Relaxed point defects in Cu2MgSiSe3S (Cm)

Each is one defect in a periodic cell, named by the atoms that it adds and removes. Nearby atoms may have rearranged, and its site needn't be the most stable one. Unless it was free, the lattice is the bulk crystal's, which may come from another functional.

As in place of one Se atom (AsCu12Mg6S6Se17Si6, charge +1), loosely relaxed in r2SCAN:
48
Lattice="3.9057 -7.9372 -5.3565 4.0168 -7.9372 5.3457 -7.9224 -7.9372 0.0108" pbc="T T T"
S 3.586 -7.938 -4.197
S -0.195 -11.963 -4.006
Mg -2.357 -15.416 -2.929
Mg 1.961 -11.978 -2.79
Si 1.937 -7.971 -2.801
Si -1.945 -11.822 -2.721
Se -1.511 -17.686 -1.861
Se 2.008 -14.11 -1.366
Se 5.962 -13.542 -1.391
Se -1.915 -9.981 -1.381
Se -5.884 -9.803 -1.364
Se 2.01 -9.808 -1.413
Se 1.938 -6.171 -1.397
Se 2.109 -17.801 -1.291
Se -1.935 -13.593 -1.282
Se -1.987 -5.804 -1.296
Cu -3.998 -13.904 -0.095
Cu -4.05 -5.725 -0.094
Cu 0.026 -1.878 -0.056
Cu -0.024 -21.884 -0.003
Cu 4.095 -18.068 0.049
Cu 0.063 -17.767 -0.014
Cu 0.071 -14.003 0.029
Cu 3.982 -13.814 -0.032
Cu -3.84 -10.049 0.021
Cu 0.054 -9.805 0.038
Cu -0.001 -6.069 0.055
Cu 3.642 -10.022 0.285
S -4.078 -12.025 1.138
Se 0.227 -19.829 1.242
Se -3.748 -15.893 1.23
S -0.19 -15.89 1.245
Se 4.127 -15.92 1.181
Se 0.223 -11.915 1.238
Se 0.245 -3.933 1.189
S 3.78 -11.992 1.299
S -0.23 -7.952 1.298
As -3.975 -8.303 1.509
Si -5.767 -11.816 2.445
Mg 1.919 -15.811 2.51
Mg -2.017 -11.933 2.536
Si -1.887 -15.94 2.581
Si 2.042 -11.909 2.615
Mg 5.916 -11.933 2.557
Mg 1.918 -7.829 2.559
Si -1.926 -8.05 2.672
Se 2.075 -10.051 3.935
Se -1.959 -14.109 3.969

As in place of one Se atom (AsCu24Mg12S12Se35Si12, charge -1), relaxed in r2SCAN:
96
Lattice="-11.9392 0 -5.3348 0.1111 -7.9372 10.7021 0.1111 7.9372 10.7021" pbc="T T T"
Mg -10.017 0.015 -2.803
Se -9.905 -2.147 -1.372
Se -9.876 2.152 -1.369
Cu -7.927 -1.866 0.007
Cu -7.911 1.867 0.009
Se -11.607 0.007 1.193
Se -3.717 -0.026 1.213
S -8.064 -0.004 1.297
S -0.172 -0.03 1.273
Mg -9.924 -3.977 2.55
Mg -5.909 0.013 2.537
Si -9.798 -0.021 2.594
Mg -9.927 3.954 2.559
Si -1.877 0.082 2.659
Se -1.922 -1.863 3.945
Se -9.845 -6.123 3.978
Se -5.876 -2.151 3.971
Se -9.835 -1.845 3.986
Se -9.85 1.811 3.987
Se -5.9 2.153 3.979
Se -9.837 6.106 3.978
As -1.914 1.857 4.056
Cu 0.035 -2.095 5.342
Cu -3.887 -1.873 5.347
Cu -3.874 1.836 5.308
Cu 0.031 2.112 5.318
Cu -11.826 -6.086 5.386
Cu -7.868 -5.842 5.36
Cu -7.86 -2.103 5.359
Cu -7.874 2.103 5.361
Cu -7.865 5.838 5.363
Se -11.585 -3.968 6.552
S -8.021 -3.973 6.638
Se -3.682 -3.977 6.564
S -0.113 -3.971 6.63
Se -7.657 -0.005 6.563
S -4.115 -0.007 6.621
Se -11.596 3.956 6.559
S -8.034 3.966 6.643
Se -3.687 3.957 6.568
S -0.105 3.968 6.643
Mg -1.935 0.015 7.78
Si -9.755 -3.976 7.936
Mg -5.898 -3.982 7.9
Si -1.836 -3.971 7.936
Mg -9.877 -0.009 7.896
Si -5.81 -0.021 7.939
Si -9.761 3.965 7.943
Mg -5.894 3.96 7.896
Si -1.839 3.959 7.927
Se -5.812 -6.125 9.326
Se -1.861 -5.789 9.332
Se -9.791 -2.144 9.33
Se -1.87 -2.116 9.291
Se -5.839 -1.841 9.334
Se -5.833 1.813 9.327
Se -9.793 2.136 9.332
Se -1.87 2.114 9.3
Se -1.868 5.781 9.325
Se -5.832 6.104 9.323
Cu -3.844 -5.864 10.728
Cu -3.849 -2.097 10.696
Cu -7.819 -1.875 10.715
Cu 0.105 -1.877 10.689
Cu -7.815 1.867 10.712
Cu 0.098 1.858 10.697
Cu -3.847 2.087 10.693
Cu -3.853 5.836 10.711
Cu 0.111 6.057 10.693
Se -7.601 -3.974 11.92
Se -11.553 -0.005 11.923
Se -3.627 -0.005 11.909
Se -7.59 3.967 11.913
S -4.033 -3.968 11.965
S -7.982 -0.006 11.987
S -0.067 -0.012 11.976
S -4.03 3.953 11.971
Mg -5.846 -0.012 13.241
Mg -1.89 3.968 13.228
Mg -1.885 -4.055 13.254
Si -5.743 -3.977 13.28
Si -9.704 -0.009 13.293
Si -1.785 -0.02 13.289
Si -5.742 3.96 13.287
Se -5.769 -2.148 14.676
Se -1.811 -1.846 14.655
Se -1.811 1.819 14.664
Se -5.772 2.131 14.675
Cu 0.156 -2.108 16.052
Cu -3.785 -1.886 16.056
Cu -3.793 1.863 16.06
Cu 0.162 2.098 16.055
Se -7.542 -0.003 17.274
S -3.964 -0.013 17.334
Si -5.69 -0.01 18.638
Mg -1.835 -0.006 18.609

Bi in place of one Si atom (BiCu12Mg6S6Se18Si5, charge -1), loosely relaxed in r2SCAN:
48
Lattice="3.9057 -7.9372 -5.3565 4.0168 -7.9372 5.3457 -7.9224 -7.9372 0.0108" pbc="T T T"
S 3.683 -7.932 -4.156
S -0.192 -11.94 -4.002
Mg 1.955 -11.932 -2.807
Si 1.988 -7.919 -2.834
Mg -2.264 -15.855 -2.7
Si -1.916 -11.915 -2.702
Se -5.996 -9.81 -1.481
Se 2.053 -9.764 -1.497
Se 2.077 -6.051 -1.533
Se -1.969 -18.031 -1.335
Se -1.958 -13.715 -1.288
Se 5.952 -13.687 -1.347
Se -1.965 -10.073 -1.317
Se -1.984 -5.764 -1.332
Se 1.967 -13.883 -1.227
Se 1.95 -17.976 -1.145
Cu 0.096 -5.958 -0.162
Cu -4.042 -10.01 -0.067
Cu 0.083 -9.78 -0.078
Cu 0.024 -21.917 -0.017
Cu -3.989 -13.742 0.007
Cu 3.967 -13.72 0.034
Cu 3.94 -10 -0.027
Cu -4.036 -5.794 -0.034
Cu 0.007 -1.87 -0.024
Cu 3.974 -17.997 0.085
Cu -0.046 -17.771 0.115
Cu -0.004 -13.947 0.097
Se -4.321 -7.915 1.027
S 0.463 -7.851 0.967
Se -3.682 -15.856 1.166
Se 4.135 -15.852 1.203
S -4.16 -11.874 1.249
Se 0.248 -3.953 1.193
Se 0.268 -19.889 1.279
S -0.127 -15.867 1.296
Se 0.187 -11.825 1.253
S 3.728 -11.849 1.277
Bi -1.866 -8.031 2.333
Mg 5.9 -11.891 2.395
Mg -2.054 -11.902 2.536
Si -1.877 -15.879 2.555
Mg 1.967 -15.862 2.599
Si -5.856 -11.887 2.592
Si 2.026 -11.869 2.611
Mg 2.149 -7.91 2.602
Se -1.969 -14.036 3.882
Se 2.021 -10.066 4.016

Bi in place of one Si atom (BiCu12Mg6S6Se18Si5, charge -3), relaxed in r2SCAN:
48
Lattice="3.9057 -7.9372 -5.3565 4.0168 -7.9372 5.3457 -7.9224 -7.9372 0.0108" pbc="T T T"
S 3.635 -7.946 -4.225
S -0.362 -11.866 -3.995
Mg 1.948 -12.097 -3.201
Si 1.894 -7.936 -2.955
Si -2.005 -11.786 -2.634
Mg -2.524 -15.907 -2.474
Se 2.004 -9.842 -1.71
Se 2.021 -6.077 -1.617
Se 1.991 -13.945 -1.477
Se -5.955 -9.799 -1.545
Se 6.035 -13.751 -1.373
Se -2.018 -9.857 -1.366
Se 1.976 -17.893 -1.291
Se -2.007 -13.641 -1.279
Se -1.868 -18.089 -1.222
Cu 3.885 -9.882 -0.227
Cu 0.09 -9.707 -0.175
Se -1.911 -6.115 -0.243
Cu 3.954 -13.71 -0.117
Cu -0.008 -1.867 -0.146
Cu 0.087 -21.87 0.003
Cu 3.968 -17.98 -0.019
Cu 0.067 -13.925 -0.038
Cu -4.055 -13.765 -0.011
Cu -4.022 -9.96 -0.011
Cu 0.116 -17.683 0.154
Cu 0.48 -6.065 0.224
Cu -4.269 -5.907 0.296
S 3.735 -11.773 1.045
Se 0.163 -11.787 1.071
Se -3.657 -15.858 1.176
Se 4.011 -15.82 1.152
S 0.76 -8.045 1.188
Se 0.445 -3.89 1.213
Se 0.214 -19.831 1.296
S 0.004 -15.773 1.321
S -4.065 -11.892 1.257
Se -4.594 -8.043 1.275
Bi -1.865 -8.021 1.964
Mg 5.793 -11.885 2.295
Si 2.044 -12.367 2.364
Si -1.789 -15.851 2.498
Mg -1.929 -11.889 2.501
Si -5.725 -11.894 2.643
Mg 1.997 -15.184 2.831
Mg 2.345 -8.225 2.891
Se -1.903 -14.031 3.865
Se 2.042 -10.5 4.02

Bi in place of one Si atom (BiCu12Mg6S6Se18Si5, charge -2, atomic moments summing to 0.6 μB), loosely relaxed in r2SCAN:
48
Lattice="3.9057 -7.9372 -5.3565 4.0168 -7.9372 5.3457 -7.9224 -7.9372 0.0108" pbc="T T T"
S 3.686 -7.923 -4.14
S -0.235 -11.936 -4.031
Mg 1.945 -11.988 -2.887
Si 1.969 -7.925 -2.844
Si -1.934 -11.907 -2.715
Mg -2.32 -15.885 -2.602
Se 2.06 -9.806 -1.557
Se -5.998 -9.819 -1.515
Se 2.045 -6.061 -1.533
Se -1.971 -18.078 -1.282
Se 1.967 -17.689 -1.312
Se -1.965 -13.698 -1.281
Se 5.97 -13.713 -1.338
Se -1.97 -10.063 -1.324
Se -1.973 -5.802 -1.306
Se 1.973 -13.771 -1.138
Cu -4.05 -10.083 -0.088
Cu 0.108 -9.866 -0.117
Cu 0.067 -21.925 -0.034
Cu 3.87 -18.014 0.019
Cu 0.051 -17.767 0.042
Cu -4.009 -13.756 -0.002
Cu 3.908 -9.993 -0.02
Cu 0.099 -6.056 -0.041
Cu 0.037 -1.863 -0.007
Cu -0.017 -13.947 0.14
Cu 4.007 -13.713 0.078
Cu -4.018 -5.908 0.091
S 0.558 -7.996 1.001
Se -4.472 -8.047 1.065
Se 0.27 -19.875 1.244
Se -3.7 -15.855 1.184
Se 4.134 -15.87 1.183
Se 0.298 -3.966 1.189
S -0.13 -15.889 1.278
S -4.122 -11.907 1.285
Se 0.162 -11.839 1.295
S 3.73 -11.831 1.297
Bi -1.908 -7.451 1.998
Mg 5.911 -11.906 2.37
Si -1.867 -15.866 2.54
Mg 1.964 -15.856 2.57
Si -5.831 -11.901 2.604
Si 2.02 -11.904 2.621
Mg -2.044 -11.773 2.644
Mg 2.163 -7.983 2.686
Se -1.929 -14.017 3.865
Se 2.027 -10.135 4.082

Sb in place of one Se atom (Cu12Mg6S6SbSe17Si6, charge +1), loosely relaxed in r2SCAN:
48
Lattice="3.9057 -7.9372 -5.3565 4.0168 -7.9372 5.3457 -7.9224 -7.9372 0.0108" pbc="T T T"
S 3.723 -7.968 -4.151
S -0.22 -11.941 -4.084
Mg -2.089 -15.911 -2.871
Si -1.962 -11.917 -2.797
Mg 1.881 -11.918 -2.799
Si 1.992 -7.963 -2.821
Se -1.967 -18.004 -1.364
Se 1.95 -14.071 -1.4
Se -2.051 -13.771 -1.403
Se 5.949 -13.734 -1.369
Se -1.961 -10.122 -1.385
Se 1.98 -9.787 -1.408
Se -5.89 -9.731 -1.361
Se -1.884 -5.822 -1.412
Se 1.977 -17.695 -1.35
Sb 1.991 -5.948 -1.268
Cu -0.062 -14.002 -0.059
Cu 3.944 -9.987 -0.053
Cu 0 -1.88 -0.065
Cu 0.023 -21.955 -0.028
Cu 3.965 -18.023 -0.037
Cu -0.011 -17.738 0.022
Cu 3.927 -13.819 -0.03
Cu -3.93 -10.021 0.003
Cu 0.015 -9.844 -0.022
Cu -3.893 -5.861 -0.03
Cu -3.854 -13.76 0.186
Cu -0.13 -6.001 0.219
Se 4.171 -15.926 1.145
Se 0.244 -19.85 1.157
Se 0.198 -11.936 1.208
S 3.739 -11.898 1.156
Se -3.739 -7.942 1.21
Se -3.709 -15.899 1.274
S -0.149 -15.858 1.268
S -4.11 -11.848 1.335
S -0.187 -7.999 1.287
Se 0.234 -3.898 1.257
Mg -2.042 -19.651 2.367
Mg 1.99 -15.929 2.504
Si 2.074 -11.915 2.522
Mg 1.96 -7.943 2.54
Si -1.849 -15.86 2.604
Si -5.839 -11.9 2.633
Mg -1.976 -11.887 2.584
Si -1.92 -7.968 2.592
Se 2.04 -10.13 3.942
Se -1.872 -14.04 3.984

Sb in place of one Se atom (Cu24Mg12S12SbSe35Si12, charge -1), relaxed in r2SCAN:
96
Lattice="-11.9392 0 -5.3348 0.1111 -7.9372 10.7021 0.1111 7.9372 10.7021" pbc="T T T"
Mg -10.024 0.014 -2.813
Se -9.914 -2.145 -1.383
Se -9.828 2.154 -1.387
Cu -7.936 -1.865 0.002
Cu -7.876 1.863 0.012
Cu -11.758 2.159 0.075
Se -3.728 -0.058 1.167
S -0.154 -0.073 1.222
Se -11.581 0.008 1.186
S -8.047 -0.007 1.295
Mg -9.933 -3.977 2.542
Mg -5.893 0.009 2.53
Si -9.78 -0.04 2.591
Si -1.871 -0.004 2.581
Mg -9.917 3.942 2.581
Se -1.929 -1.913 3.915
Se -9.84 -6.125 3.965
Se -5.877 -2.153 3.96
Se -9.826 -1.855 3.985
Se -9.866 1.79 3.982
Se -5.946 2.152 3.964
Se -9.818 6.107 3.967
Sb -1.922 1.923 4.112
Cu 0.025 -2.085 5.324
Cu -3.888 -1.878 5.331
Cu -11.816 6.016 5.316
Cu -11.821 -6.111 5.366
Cu -7.867 -5.845 5.352
Cu -7.855 -2.103 5.356
Cu -4.025 1.869 5.414
Cu -7.905 2.102 5.363
Cu -7.857 5.84 5.362
Se -11.55 -3.976 6.503
Se -11.596 3.938 6.539
S -8.004 -3.973 6.629
Se -3.683 -3.973 6.557
S -0.119 -3.958 6.62
Se -7.68 -0.007 6.559
S -4.16 -0.027 6.624
S -8.042 3.966 6.636
Se -3.713 3.997 6.602
S -0.088 4.019 6.679
Mg -1.944 0.044 7.714
Si -9.741 -3.975 7.918
Mg -5.893 -3.985 7.897
Si -1.838 -3.957 7.929
Mg -9.895 -0.009 7.89
Si -5.844 -0.042 7.946
Si -9.768 3.964 7.935
Mg -5.92 3.95 7.911
Si -1.842 3.969 7.934
Se -5.797 -6.13 9.312
Se -1.857 -5.779 9.325
Se -9.804 -2.15 9.316
Se -1.875 -2.087 9.26
Se -5.868 -1.854 9.342
Se -5.844 1.797 9.325
Se -9.799 2.136 9.326
Se -1.877 2.107 9.277
Se -1.876 5.786 9.326
Se -5.853 6.104 9.309
Cu -3.838 -5.879 10.717
Cu -3.851 -2.084 10.661
Cu -7.846 -1.885 10.717
Cu 0.096 -1.878 10.661
Cu 0.083 1.838 10.681
Cu -7.822 1.868 10.708
Cu -3.851 2.077 10.673
Cu -3.874 5.806 10.677
Se -7.618 -3.977 11.919
S -4.072 -3.963 11.917
Se -11.559 0.003 11.918
Se -3.636 -0.004 11.899
Se -7.601 3.967 11.904
S -7.987 -0.008 11.975
S -0.078 -0.022 11.967
S -4.046 3.94 11.952
Mg -1.891 -3.915 13.119
Mg -5.853 -0.012 13.231
Mg -1.899 3.936 13.19
Si -5.755 -3.975 13.27
Si -9.704 -0.01 13.282
Si -1.794 -0.006 13.283
Si -5.752 3.959 13.276
Se -1.816 -1.824 14.647
Se -5.767 -2.148 14.666
Se -1.813 1.827 14.661
Se -5.774 2.131 14.666
Cu 0.149 -2.092 16.038
Cu -3.787 -1.878 16.048
Cu -3.797 1.868 16.054
Cu 0.159 2.107 16.054
Se -7.546 -0.002 17.265
S -3.964 -0.008 17.326
Si -5.694 -0.011 18.626
Mg -1.84 0.001 18.608

Sb in place of one Se atom (Cu24Mg12S12SbSe35Si12, atomic moments summing to 0.7 μB), relaxed in r2SCAN:
96
Lattice="-11.9392 0 -5.3348 0.1111 -7.9372 10.7021 0.1111 7.9372 10.7021" pbc="T T T"
Mg -10.001 -0.021 -2.829
Se -9.903 -2.147 -1.374
Se -9.917 2.132 -1.384
Cu -7.931 -1.865 0.01
Cu -7.939 1.867 0.001
Cu -11.766 2.143 0.16
Se -11.615 -0.018 1.23
Se -3.739 -0.029 1.182
S -0.162 -0.041 1.243
S -8.068 -0.001 1.293
Mg -9.926 -3.971 2.544
Mg -5.923 -0.024 2.529
Si -9.779 -0.028 2.609
Si -1.884 -0.015 2.575
Mg -9.909 3.969 2.598
Se -1.927 -1.893 3.927
Se -9.846 -6.113 3.974
Se -5.882 -2.154 3.977
Se -9.831 -1.843 3.994
Se -9.834 1.806 3.994
Se -5.861 2.134 3.966
Se -9.828 6.124 3.982
Sb -1.928 1.974 4.092
Cu 0.034 -2.092 5.324
Cu -3.889 -1.869 5.338
Cu -11.816 6.043 5.343
Cu -7.872 -5.838 5.356
Cu -7.861 -2.111 5.37
Cu -7.851 2.092 5.356
Cu -7.859 5.839 5.359
Cu -4.014 1.931 5.517
Se -11.555 -3.961 6.503
S -8.023 -3.98 6.648
Se -3.684 -3.961 6.562
S -0.116 -3.954 6.627
Se -7.659 -0.008 6.566
Se -11.591 3.96 6.554
S -8.034 3.964 6.633
Se -3.708 4.043 6.622
S -4.12 -0.028 6.652
S -0.101 4.042 6.68
Mg -1.942 0.024 7.822
Si -9.763 -3.961 7.927
Mg -5.896 -3.975 7.897
Si -1.837 -3.961 7.929
Mg -9.88 0.001 7.901
Si -9.76 3.964 7.939
Mg -5.938 3.964 7.934
Si -5.833 -0.026 7.959
Si -1.837 3.986 7.968
Se -5.841 -6.118 9.325
Se -1.867 -5.783 9.324
Se -9.796 -2.147 9.33
Se -1.867 -2.112 9.295
Se -5.854 -1.842 9.343
Se -5.833 1.808 9.335
Se -9.793 2.144 9.333
Se -1.863 2.134 9.31
Se -1.874 5.806 9.346
Se -5.846 6.119 9.322
Cu 0.11 -6.092 10.699
Cu -3.857 -5.865 10.695
Cu -3.85 -2.069 10.674
Cu -7.83 -1.878 10.724
Cu 0.104 -1.851 10.687
Cu -7.818 1.872 10.711
Cu 0.109 1.867 10.697
Cu -3.848 2.092 10.693
Cu -3.875 5.824 10.699
Se -7.611 -3.979 11.929
S -4.07 -3.958 11.911
Se -11.555 0.014 11.92
Se -3.631 0.008 11.908
Se -7.594 3.97 11.909
S -7.984 -0.002 11.982
S -0.067 0.005 11.98
S -4.042 3.955 11.967
Mg -1.894 -3.826 13.083
Mg -5.852 0.001 13.237
Mg -1.895 3.947 13.196
Si -5.74 -3.964 13.27
Si -9.704 0.003 13.287
Si -1.789 0.027 13.287
Si -5.751 3.96 13.286
Se -5.766 -2.147 14.67
Se -1.814 -1.792 14.655
Se -1.811 1.848 14.671
Se -5.778 2.137 14.677
Cu 0.154 -2.069 16.035
Cu -3.791 -1.84 16.043
Cu -3.797 1.883 16.053
Cu 0.164 2.115 16.056
Se -7.54 0 17.257
S -3.968 0.014 17.335
Si -5.7 -0.001 18.631
Mg -1.837 0.007 18.597

C in place of one Se atom (CCu12Mg6S6Se17Si6, charge -2), loosely relaxed in r2SCAN:
48
Lattice="3.9057 -7.9372 -5.3565 4.0168 -7.9372 5.3457 -7.9224 -7.9372 0.0108" pbc="T T T"
S -0.255 -11.961 -4.13
S 3.82 -7.942 -4.082
Mg -1.633 -15.864 -3.051
Mg 1.864 -11.977 -2.834
Si -1.947 -11.908 -2.765
Si 2.068 -7.951 -2.815
Se -1.985 -17.985 -1.435
Se 1.972 -17.679 -1.438
Se 1.986 -14.098 -1.441
Se -1.987 -13.769 -1.419
Se 5.977 -13.725 -1.393
Se 1.99 -9.784 -1.426
Se 1.993 -6.131 -1.411
Se -2.048 -10.109 -1.344
Se -5.85 -9.743 -1.341
Se -2.045 -5.792 -1.341
Cu 0.01 -13.995 -0.055
Cu 0.064 -21.941 -0.032
Cu 3.925 -17.989 -0.049
Cu 0.005 -17.747 -0.045
Cu 3.936 -13.796 -0.049
Cu -3.953 -13.734 0.003
Cu 3.967 -10.021 -0.031
Cu -0.029 -9.77 -0.048
Cu -0.029 -6.102 -0.047
Cu 0.032 -1.867 -0.029
Cu -3.949 -9.583 0.404
Cu -3.936 -6.241 0.435
Se 0.204 -19.847 1.215
Se -3.756 -15.863 1.234
Se 4.197 -15.893 1.204
Se 0.221 -11.895 1.188
S 3.802 -11.917 1.248
S -4.146 -11.835 1.235
Se 0.218 -3.987 1.199
S -0.175 -15.877 1.255
S -0.223 -7.941 1.265
C -3.665 -7.925 1.359
Si -2.224 -7.943 2.346
Mg 1.874 -7.934 2.51
Si -1.89 -15.869 2.596
Mg 1.955 -15.889 2.582
Si -5.849 -11.892 2.573
Mg -2.02 -11.883 2.557
Si 2.06 -11.938 2.568
Mg 5.921 -11.88 2.552
Se 2.058 -10.092 3.949
Se -1.828 -14.058 3.984

C in place of one Se atom (CCu12Mg6S6Se17Si6, charge +2), loosely relaxed in r2SCAN:
48
Lattice="3.9057 -7.9372 -5.3565 4.0168 -7.9372 5.3457 -7.9224 -7.9372 0.0108" pbc="T T T"
S -0.36 -11.877 -4.185
S 3.8 -7.93 -3.942
Mg 1.841 -12.129 -3.101
Si -1.987 -11.883 -2.757
Mg -2.034 -15.82 -2.649
Si 2.123 -8.039 -2.555
Mg 1.888 -4.137 -2.551
Se 1.836 -10.088 -1.58
Se 2.002 -14.059 -1.386
Se 6.007 -13.716 -1.396
Se -1.989 -10.04 -1.394
Se -1.999 -18.04 -1.322
Se 2.001 -17.687 -1.349
Se -2.102 -13.632 -1.265
Se -6.066 -9.731 -1.33
Se -1.731 -5.717 -1.277
C 2.262 -6.913 -1.06
Cu -4.552 -13.393 -0.356
Cu 0.816 -5.904 -0.285
Cu 3.767 -10.132 -0.187
Cu -4.003 -9.928 -0.06
Cu 0.006 -17.812 0.039
Cu 4.005 -17.83 0.039
Cu -0.014 -13.948 -0.025
Cu 4.005 -13.699 0.004
Cu -0.034 -9.847 0.016
Cu -3.851 -5.839 -0.036
Cu -0.028 -21.945 0.103
Cu -0.108 -1.834 0.143
Se 3.294 -7.81 0.382
Se 0.308 -4.007 1.132
S -4.107 -11.834 1.242
S -0.263 -7.903 1.169
Se 0.109 -19.87 1.319
S -0.054 -15.863 1.271
Se 4.358 -15.748 1.317
Se 0.296 -11.91 1.264
S 3.882 -11.845 1.332
Se -3.803 -7.897 1.271
Mg -1.933 -11.869 2.516
Mg 1.77 -7.866 2.495
Mg 2.147 -15.79 2.578
Si -5.815 -11.877 2.594
Si 2.137 -11.862 2.629
Si -1.918 -7.944 2.569
Si -1.261 -15.875 2.992
Se -1.931 -14.033 4.024
Se 2.068 -9.984 3.963

C in place of one Se atom (CCu12Mg6S6Se17Si6, charge +1, atomic moments summing to 0.7 μB), loosely relaxed in r2SCAN:
48
Lattice="3.9057 -7.9372 -5.3565 4.0168 -7.9372 5.3457 -7.9224 -7.9372 0.0108" pbc="T T T"
S -0.317 -11.842 -4.143
S 3.799 -7.967 -3.938
Mg 1.849 -12.118 -2.983
Si -1.979 -11.884 -2.757
Mg -2.07 -15.805 -2.604
Si 2.113 -7.986 -2.537
Mg 1.903 -4.507 -2.517
Se 1.822 -10.036 -1.532
Se -6.24 -9.906 -1.502
Se 1.98 -17.753 -1.363
Se 6.062 -13.7 -1.437
Se -1.986 -10.022 -1.393
Se -1.99 -18.022 -1.29
Se 2.013 -14.116 -1.338
Se -1.752 -5.702 -1.283
Se -2.046 -13.607 -1.244
C 2.215 -6.74 -1.167
Cu -4.519 -13.307 -0.355
Cu 0.664 -5.906 -0.356
Cu -4.152 -9.664 -0.318
Cu 3.768 -10.093 -0.168
Cu 3.993 -17.835 0.008
Cu 0.012 -13.993 0.044
Cu 4.065 -13.678 -0.008
Cu -0.04 -9.849 0.044
Cu -3.867 -5.79 -0.02
Cu 0.022 -21.982 0.095
Cu 0.024 -17.812 0.093
Cu -0.107 -1.866 0.134
Se 3.323 -7.675 0.336
S -4.147 -11.667 1.172
S -0.292 -7.917 1.189
Se 0.268 -4.024 1.185
Se 0.117 -19.903 1.329
Se 4.377 -15.741 1.283
Se 0.279 -11.923 1.279
S 3.891 -11.838 1.329
Se -3.824 -7.854 1.307
S 0.001 -15.904 1.354
Mg 1.807 -7.844 2.408
Mg -1.987 -11.959 2.499
Mg 2.195 -15.778 2.559
Si -5.818 -11.826 2.58
Si 2.144 -11.847 2.614
Si -1.917 -7.988 2.592
Si -1.034 -16.065 3.219
Se 2.055 -9.959 3.934
Se -1.891 -14.136 4.026

P in place of one Se atom (Cu12Mg6PS6Se17Si6, charge +1), loosely relaxed in r2SCAN:
48
Lattice="3.9057 -7.9372 -5.3565 4.0168 -7.9372 5.3457 -7.9224 -7.9372 0.0108" pbc="T T T"
S 3.66 -7.941 -4.143
S -0.18 -11.931 -3.933
Mg -2.024 -14.891 -3.748
Mg 2.015 -12.008 -2.752
Si 2.005 -7.965 -2.765
Si -1.975 -11.807 -2.677
Se -1.431 -17.599 -1.966
Se -1.984 -13.716 -1.453
Se 1.941 -14.166 -1.357
Se 5.916 -13.535 -1.394
Se 2.017 -9.821 -1.391
Se -1.942 -9.981 -1.332
Se -5.867 -9.834 -1.334
Se 1.919 -6.184 -1.347
Se -1.995 -5.797 -1.314
Se 2.147 -17.837 -1.213
Cu -4.066 -5.46 -0.215
Cu -3.963 -13.939 -0.142
Cu -0.135 -21.872 0.028
Cu 0.048 -17.745 -0.028
Cu -0.051 -13.992 -0.018
Cu 3.927 -13.846 -0.033
Cu 0.025 -1.858 -0.039
Cu 4.152 -18.069 0.095
Cu -3.845 -10.075 0.097
Cu 0.061 -9.814 0.054
Cu -0.039 -6.069 0.103
Cu 3.557 -9.996 0.379
S -4.015 -12.104 1.148
Se 4.181 -15.919 1.218
Se 0.194 -11.934 1.237
Se 0.282 -3.926 1.204
Se 0.205 -19.809 1.25
Se -3.752 -15.882 1.276
S -0.201 -15.877 1.26
S 3.764 -12.007 1.29
S -0.323 -7.974 1.318
P -4.019 -8.572 1.722
Si -5.697 -11.822 2.433
Mg 1.937 -15.83 2.503
Si -1.882 -15.983 2.605
Mg 5.894 -11.968 2.577
Mg -2.006 -11.937 2.595
Si 2.036 -11.913 2.603
Mg 1.861 -7.834 2.557
Si -2.004 -8.139 2.717
Se 2.084 -10.053 3.93
Se -1.982 -14.144 4.049

P in place of one Se atom (Cu12Mg6PS6Se17Si6, atomic moments summing to 0.7 μB), relaxed in r2SCAN:
48
Lattice="3.9057 -7.9372 -5.3565 4.0168 -7.9372 5.3457 -7.9224 -7.9372 0.0108" pbc="T T T"
S -0.253 -11.891 -4.087
S 3.709 -7.934 -4.118
Mg -2.016 -15.874 -2.943
Si -1.975 -11.927 -2.755
Mg 1.887 -11.924 -2.814
Si 2.004 -7.948 -2.784
Se -1.971 -17.994 -1.405
Se 1.99 -17.692 -1.394
Se 1.992 -14.071 -1.408
Se -1.977 -13.773 -1.394
Se 5.948 -13.716 -1.379
Se -5.913 -9.765 -1.361
Se 1.995 -9.77 -1.387
Se 1.988 -6.122 -1.401
Se -1.991 -10.112 -1.335
Se -1.992 -5.773 -1.327
Cu 0.02 -21.918 -0.019
Cu 3.953 -17.945 -0.009
Cu 0.005 -17.731 -0.005
Cu 0.009 -13.999 -0.024
Cu -3.964 -13.781 -0.005
Cu 3.948 -13.781 -0.008
Cu 3.982 -10.025 -0.009
Cu 0.01 -9.803 -0.001
Cu 0.014 -6.062 -0.012
Cu 0 -1.874 -0.019
Cu -3.94 -9.882 0.156
Cu -3.941 -5.966 0.177
Se 0.209 -19.834 1.214
Se -3.73 -15.873 1.228
Se 4.147 -15.87 1.233
Se 0.21 -11.913 1.209
P -3.686 -7.932 1.169
Se 0.214 -3.963 1.213
S -0.163 -15.87 1.276
S -4.147 -11.908 1.25
S 3.77 -11.914 1.265
S -0.155 -7.937 1.25
Mg -2.02 -11.889 2.543
Mg 5.903 -11.899 2.53
Si -1.939 -7.946 2.512
Mg 1.952 -7.918 2.531
Si -1.884 -15.873 2.596
Mg 1.934 -15.876 2.599
Si -5.867 -11.897 2.585
Si 2.039 -11.895 2.584
Se -1.894 -14.043 3.973
Se 2.037 -10.069 3.963
